Relaxed surfaces of La2Mg5Ag3 (Cmc21)

Miller indices refer to the conventional cell with roughly a = 4.8 Å, b = 27.2 Å, c = 7.4 Å. A slab's termination, or an adsorbate's site, needn't be the most stable one. Unless it was free, the lattice is the bulk crystal's, which may come from another functional.

A (151) slab (24 Ag, 16 La and 40 Mg atoms), relaxed in r2SCAN+rVV10 with the first 31 atoms held:
80
Lattice="8.7664 0 0 -2.1692 16.8082 0 0 0 28.2498" pbc="T T F"
Ag 6.463 10.155 11.85
Mg 3.165 13.67 11.773
La 0.089 12.353 11.86
Mg -0.174 4.036 12.616
La 2.261 6.433 12.81
Mg 5.528 7.625 12.785
Mg 3.322 10.09 12.818
Mg 0.039 9.056 12.947
Mg 5.577 12.553 12.913
Mg -1.218 15.285 12.978
Ag 6.888 1.809 13.148
Mg 3.747 0.898 13.485
La 5.325 4.353 13.766
Ag 7.912 6.536 13.924
Ag 2.209 3.255 13.985
Ag 3.019 12.403 14.296
La 4.472 15.576 14.265
Mg 1.193 14.51 14.374
Mg 0.464 1.069 14.513
Ag -1.364 13.226 14.911
Mg 0.527 11.265 14.996
Ag 3.825 7.75 15.072
La 6.217 9.948 15.083
Mg 5.953 1.631 15.839
La -0.377 4.028 16.032
Mg 2.889 5.22 16.008
Mg 0.683 7.685 16.041
Mg 2.938 10.148 16.136
Mg 6.167 6.651 16.17
Mg 4.91 12.88 16.201
Ag 2.08 16.212 16.37
Mg 8.311 2.361 7.892
La 3.433 3.481 8.115
Ag 1.725 0.548 8.249
Mg 6.648 4.851 8.22
Ag 5.831 1.306 8.497
Mg 5.676 16.189 8.511
La 2.469 14.973 8.68
Ag 0.183 12.526 8.841
Mg 2.242 6.435 9.363
Mg -0.454 9.881 9.525
Ag 0.569 4.184 9.691
La 4.922 8.645 9.663
Mg 2.676 11.38 9.708
Mg 5.861 12.304 9.758
Mg -0.672 14.963 9.79
Mg 3.656 0.982 10.136
Ag 4.794 5.588 10.433
Mg 6.27 3.095 10.588
La 7.88 6.716 10.709
Ag 1.843 8.883 10.715
Ag 5.646 14.739 11.014
La 0.56 1.216 11.076
Mg 6.091 0.005 11.183
Mg 2.949 3.578 11.334
Ag 1.281 15.574 11.71
Mg -1.041 15.352 16.679
La 2.686 1.932 17.015
Ag 8.373 0.949 17.262
Ag 5.282 4.183 17.252
Ag 0.604 10.004 17.634
Mg -1.334 11.941 17.578
La 1.885 13.233 17.552
Mg 4.524 15.605 17.601
Ag 4.816 10.757 18.05
La 3.713 7.579 18.242
Ag 1.151 5.516 18.277
Mg 6.865 8.898 18.325
Mg 7.013 5.703 18.954
La 5.807 1.697 19.224
Ag -0.778 14.006 19.243
Mg 1.114 16.046 19.191
Mg 0.232 3.134 19.383
Mg 3.36 4.358 19.37
Mg 5.202 13.092 19.436
Mg 0.61 7.86 19.511
Mg 2.514 10.495 19.557
Ag 2.596 1.776 20.092
Ag 3.611 15.29 20.095
La -2.138 16.561 20.158
